Relaxed structures from a DFT study of tailed-C7 adsorbed on Ir(211)

They can include metastable forms and reference structures, such as a clean host or a free molecule. Learned potentials proposed many of the starting structures, and made any amorphous part.

A slab (C7Ir72), relaxed in rev-vdW-DF2 with the first 36 atoms held:
79
Lattice="10.5678 0 0 -2.1136 10.3543 0 0 0 22.5" pbc="T T F"
Ir 9.511 0.863 6
Ir 7.397 2.589 6
Ir 5.284 4.314 6
Ir 3.17 6.04 6
Ir 1.057 7.766 6
Ir -1.057 9.492 6
Ir 3.523 0 6.788
Ir 1.409 1.726 6.788
Ir -0.705 3.451 6.788
Ir 7.75 5.177 6.788
Ir 5.636 6.903 6.788
Ir 3.523 8.629 6.788
Ir 5.988 0.863 7.575
Ir 3.875 2.589 7.575
Ir 1.761 4.314 7.575
Ir -0.352 6.04 7.575
Ir 8.102 7.766 7.575
Ir 5.988 9.492 7.575
Ir 0 0 8.363
Ir 8.454 1.726 8.363
Ir 6.341 3.451 8.363
Ir 4.227 5.177 8.363
Ir 2.114 6.903 8.363
Ir 0 8.629 8.363
Ir 2.466 0.863 9.151
Ir 0.352 2.589 9.151
Ir 8.806 4.314 9.151
Ir 6.693 6.04 9.151
Ir 4.579 7.766 9.151
Ir 2.466 9.492 9.151
Ir 7.045 0 9.938
Ir 4.932 1.726 9.938
Ir 2.818 3.451 9.938
Ir 0.705 5.177 9.938
Ir -1.409 6.903 9.938
Ir 7.045 8.629 9.938
Ir 9.515 0.869 10.686
Ir 7.383 2.58 10.704
Ir 5.258 4.293 10.725
Ir 3.161 6.016 10.711
Ir 1.041 7.753 10.725
Ir -1.069 9.473 10.711
Ir 7.72 5.147 11.449
Ir 5.622 6.878 11.444
Ir 3.516 8.619 11.442
Ir 1.395 1.697 11.466
Ir 9.845 3.431 11.462
Ir 1.382 10.306 11.513
Ir 8.097 7.759 12.242
Ir 6.008 9.542 12.217
Ir 5.973 0.857 12.251
Ir 3.851 2.597 12.279
Ir 1.756 4.317 12.274
Ir -0.348 6.023 12.257
Ir 2.158 6.943 13.005
Ir 8.45 1.723 13.124
Ir 6.298 3.442 13.142
Ir -2.111 10.35 13.133
Ir 4.219 5.166 13.348
Ir 0.024 8.648 13.384
Ir 2.433 0.87 13.811
Ir 0.321 2.509 13.778
Ir 8.71 4.29 13.761
Ir 6.669 5.995 13.76
Ir 4.69 7.84 13.786
Ir 2.483 9.498 14.005
Ir 7.053 0.009 14.503
Ir 4.875 1.695 14.517
Ir 9.043 6.83 14.536
Ir 7.039 8.598 14.483
Ir 2.728 3.337 14.633
Ir 0.469 4.982 14.568
C 3.439 5.837 15.097
C 3.531 7.237 15.247
C 0.039 7.769 15.152
C 2.4 8.062 15.489
C 2.37 5.129 15.708
C 1.205 7.376 15.894
C 1.282 5.946 16.09

A slab (C7Ir72), relaxed in rev-vdW-DF2 with the first 36 atoms held:
79
Lattice="10.5678 0 0 -2.1136 10.3543 0 0 0 22.5" pbc="T T F"
Ir 9.511 0.863 6
Ir 7.397 2.589 6
Ir 5.284 4.314 6
Ir 3.17 6.04 6
Ir 1.057 7.766 6
Ir -1.057 9.492 6
Ir 3.523 0 6.788
Ir 1.409 1.726 6.788
Ir -0.705 3.451 6.788
Ir 7.75 5.177 6.788
Ir 5.636 6.903 6.788
Ir 3.523 8.629 6.788
Ir 5.988 0.863 7.575
Ir 3.875 2.589 7.575
Ir 1.761 4.314 7.575
Ir -0.352 6.04 7.575
Ir 8.102 7.766 7.575
Ir 5.988 9.492 7.575
Ir 0 0 8.363
Ir 8.454 1.726 8.363
Ir 6.341 3.451 8.363
Ir 4.227 5.177 8.363
Ir 2.114 6.903 8.363
Ir 0 8.629 8.363
Ir 2.466 0.863 9.151
Ir 0.352 2.589 9.151
Ir 8.806 4.314 9.151
Ir 6.693 6.04 9.151
Ir 4.579 7.766 9.151
Ir 2.466 9.492 9.151
Ir 7.045 0 9.938
Ir 4.932 1.726 9.938
Ir 2.818 3.451 9.938
Ir 0.705 5.177 9.938
Ir -1.409 6.903 9.938
Ir 7.045 8.629 9.938
Ir 9.497 0.852 10.711
Ir 7.399 2.591 10.708
Ir 5.276 4.298 10.711
Ir 3.164 6.006 10.704
Ir 1.033 7.737 10.702
Ir -1.089 9.478 10.704
Ir 3.522 8.581 11.426
Ir 1.362 10.344 11.426
Ir 1.404 1.694 11.504
Ir 9.858 3.431 11.479
Ir 7.731 5.168 11.479
Ir 5.605 6.891 11.504
Ir 6.027 0.909 12.235
Ir 3.898 2.568 12.284
Ir 1.763 4.305 12.275
Ir -0.364 6.026 12.267
Ir 8.093 7.766 12.275
Ir 5.964 9.51 12.285
Ir 2.156 6.892 13.045
Ir -0.019 8.668 13.045
Ir 10.527 0.008 13.105
Ir 8.461 1.742 13.134
Ir 6.355 3.461 13.134
Ir 4.244 5.139 13.105
Ir 2.488 9.519 13.586
Ir 0.351 2.599 13.803
Ir 8.821 4.332 13.806
Ir 6.704 6.04 13.803
Ir 2.434 0.78 14.013
Ir 4.505 7.718 14.012
Ir 2.79 3.349 14.524
Ir 6.951 8.581 14.524
Ir 4.876 1.739 14.596
Ir 0.812 5.115 14.614
Ir 9.076 6.995 14.615
Ir 4.957 10.303 14.596
C 1.815 6.767 15.33
C 2.795 7.803 15.329
C -0.073 8.31 15.327
C 0.746 9.477 15.33
C 3.159 10.339 15.48
C 0.442 7.013 15.573
C 2.226 9.196 15.627
